Relaxed structures from a DFT study of gaseous OsMe4; name: tetramethylosmium

They can include metastable forms and fragments. An ion may have rearranged or come apart. Learned potentials proposed many of the starting structures.

The neutral form of OsMe4 (4 C, 12 H and 1 Os atoms, singlet), relaxed in ωB97X-D3(BJ):
17
pbc="F F F"
Os 0 0 0
C -0.123 -1.899 0.655
H 0.879 -2.37 0.684
H -0.551 -1.935 1.676
H -0.769 -2.503 -0.012
C 1.181 1.063 1.236
H 1.263 2.112 0.893
H 2.2 0.63 1.273
H 0.77 1.066 2.264
C -1.84 0.816 -0.036
H -2.507 0.247 -0.711
H -2.289 0.815 0.976
H -1.797 1.863 -0.394
C 0.781 0.021 -1.855
H 0.147 -0.559 -2.554
H 0.857 1.057 -2.237
H 1.795 -0.425 -1.859

The cation of OsMe4 (4 C, 12 H and 1 Os atoms, charge +1, doublet), relaxed in ωB97X-D3(BJ):
17
pbc="F F F"
Os 0 0 0
C -0.043 -1.889 0.627
H 0.971 -2.326 0.616
H -0.416 -1.852 1.669
H -0.734 -2.49 0.011
C 1.182 1.082 1.181
H 1.244 2.124 0.822
H 2.182 0.611 1.118
H 0.826 1.048 2.226
C -1.831 0.777 0.059
H -2.445 0.152 -0.618
H -2.245 0.728 1.082
H -1.824 1.818 -0.309
C 0.692 0.029 -1.867
H 0.033 -0.552 -2.536
H 0.682 1.093 -2.175
H 1.726 -0.355 -1.906

The anion of OsMe4 (4 C, 12 H and 1 Os atoms, charge -1, doublet), relaxed in ωB97X-D3(BJ):
17
pbc="F F F"
Os 0.114 -0.089 0.201
C -0.525 -2.141 0.18
H 0.293 -2.885 0.068
H -1.123 -2.453 1.064
H -1.188 -2.271 -0.705
C 1.147 1.659 0.909
H 0.907 2.49 0.208
H 2.255 1.574 0.923
H 0.84 2.006 1.92
C -1.738 0.673 0.467
H -2.57 0.134 -0.028
H -1.849 0.508 1.572
H -1.856 1.761 0.287
C 1.123 -0.195 -1.546
H 0.693 -0.856 -2.325
H 1.411 0.769 -2.011
H 2.067 -0.683 -1.185
